Relaxed structures: Na3NbSe4

One point defect at a time was put into Na3NbSe4: Na vacancy; Nb-on-Na antisite; Se vacancy. The perfect cell has 32 atoms. Its lattice was held, and the atoms relaxed.

Na3NbSe4 (I-43m), relaxed in r2SCAN:
{"group": "I-43m", "cell": {"a": 7.458}, "sites": [["Na", "6b", 0, 0, 0.5], ["Nb", "2a", 0, 0, 0], ["Se", "8c", 0.1869, 0.1869, 0.8131]]}

A neutral Na vacancy in Na3NbSe4 (I-43m), 32-atom cell, relaxed in r2SCAN:
{"group": "I-4m2", "cell": {"a": 10.548, "c": 14.917}, "sites": [["Na", "2b", 0, 0, 0.5], ["Na", "2c", 0, 0.5, 0.25], ["Na", "2d", 0, 0.5, 0.75], ["Na", "8g", 0.2181, 0.2181, 0], ["Na", "8h", 0.2489, 0.2511, 0.75], ["Nb", "4e", 0, 0, 0.247], ["Nb", "4f", 0, 0.5, 0.5066], ["Se", "8i", 0, 0.1847, 0.6582], ["Se", "8i", 0, 0.1917, 0.1578], ["Se", "8i", 0, 0.313, 0.414], ["Se", "8i", 0, 0.3149, 0.8978]]}

A neutral Na vacancy in Na3NbSe4 (I-43m), 32-atom cell, relaxed in PBEsol:
{"group": "I-4m2", "cell": {"a": 10.408, "c": 14.72}, "sites": [["Na", "2b", 0, 0, 0.5], ["Na", "2c", 0, 0.5, 0.25], ["Na", "2d", 0, 0.5, 0.75], ["Na", "8g", 0.2243, 0.2243, 0], ["Na", "8h", 0.2498, 0.2502, 0.75], ["Nb", "4e", 0, 0, 0.2476], ["Nb", "4f", 0, 0.5, 0.5065], ["Se", "8i", 0, 0.1876, 0.6567], ["Se", "8i", 0, 0.1927, 0.1564], ["Se", "8i", 0, 0.3106, 0.4126], ["Se", "8i", 0, 0.3123, 0.8973]]}

A neutral Nb-on-Na antisite in Na3NbSe4 (I-43m), 32-atom cell, spin-polarized, relaxed in r2SCAN:
{"group": "I-4m2", "cell": {"a": 10.548, "c": 14.917}, "sites": [["Na", "2b", 0, 0, 0.5], ["Na", "2c", 0, 0.5, 0.25], ["Na", "2d", 0, 0.5, 0.75], ["Na", "8g", 0.244, 0.244, 0], ["Na", "8h", 0.248, 0.252, 0.25], ["Nb", "2a", 0, 0, 0], ["Nb", "4e", 0, 0, 0.2294], ["Nb", "4f", 0, 0.5, 0.006], ["Se", "8i", 0, 0.1791, 0.1228], ["Se", "8i", 0, 0.1839, 0.6732], ["Se", "8i", 0, 0.3087, 0.4013], ["Se", "8i", 0, 0.3201, 0.9072]]}

A neutral Nb-on-Na antisite in Na3NbSe4 (I-43m), 32-atom cell, spin-polarized, relaxed in PBEsol:
{"group": "I-4m2", "cell": {"a": 10.408, "c": 14.72}, "sites": [["Na", "2b", 0, 0, 0.5], ["Na", "2c", 0, 0.5, 0.25], ["Na", "2d", 0, 0.5, 0.75], ["Na", "8g", 0.2476, 0.2476, 0], ["Na", "8h", 0.2469, 0.2531, 0.25], ["Nb", "2a", 0, 0, 0], ["Nb", "4e", 0, 0, 0.2291], ["Nb", "4f", 0, 0.5, 0.007], ["Se", "8i", 0, 0.1808, 0.1207], ["Se", "8i", 0, 0.1856, 0.6715], ["Se", "8i", 0, 0.3061, 0.3996], ["Se", "8i", 0, 0.317, 0.9074]]}

A neutral Se vacancy in Na3NbSe4 (I-43m), 32-atom cell, spin-polarized, relaxed in r2SCAN:
{"group": "R3m", "cell": {"a": 10.548, "c": 25.837}, "sites": [["Na", "9b", 0.0017, 0.5009, 0.7482], ["Na", "9b", 0.0025, 0.5012, 0.0034], ["Na", "9b", 0.0164, 0.5082, 0.2508], ["Na", "9b", 0.1726, 0.3451, 0.829], ["Nb", "3a", 0, 0, 0.0052], ["Nb", "3a", 0, 0, 0.2477], ["Nb", "3a", 0, 0, 0.4971], ["Nb", "3a", 0, 0, 0.7554], ["Se", "3a", 0, 0, 0.1541], ["Se", "3a", 0, 0, 0.403], ["Se", "3a", 0, 0, 0.6614], ["Se", "9b", 0.2046, 0.4093, 0.6962], ["Se", "9b", 0.2073, 0.4146, 0.9446], ["Se", "9b", 0.2093, 0.4187, 0.1958], ["Se", "9b", 0.2099, 0.4199, 0.4556]]}

A neutral Se vacancy in Na3NbSe4 (I-43m), 32-atom cell, spin-polarized, relaxed in PBEsol:
{"group": "R3m", "cell": {"a": 10.408, "c": 25.495}, "sites": [["Na", "9b", 0.0016, 0.5008, 0.0024], ["Na", "9b", 0.0089, 0.5044, 0.2494], ["Na", "9b", 0.1668, 0.3335, 0.082], ["Na", "9b", 0.1723, 0.3445, 0.8296], ["Nb", "3a", 0, 0, 0.0054], ["Nb", "3a", 0, 0, 0.2481], ["Nb", "3a", 0, 0, 0.4977], ["Nb", "3a", 0, 0, 0.755], ["Se", "3a", 0, 0, 0.1532], ["Se", "3a", 0, 0, 0.4025], ["Se", "3a", 0, 0, 0.66], ["Se", "9b", 0.204, 0.4079, 0.6966], ["Se", "9b", 0.2057, 0.4114, 0.9454], ["Se", "9b", 0.2077, 0.4154, 0.1968], ["Se", "9b", 0.2082, 0.4163, 0.4553]]}
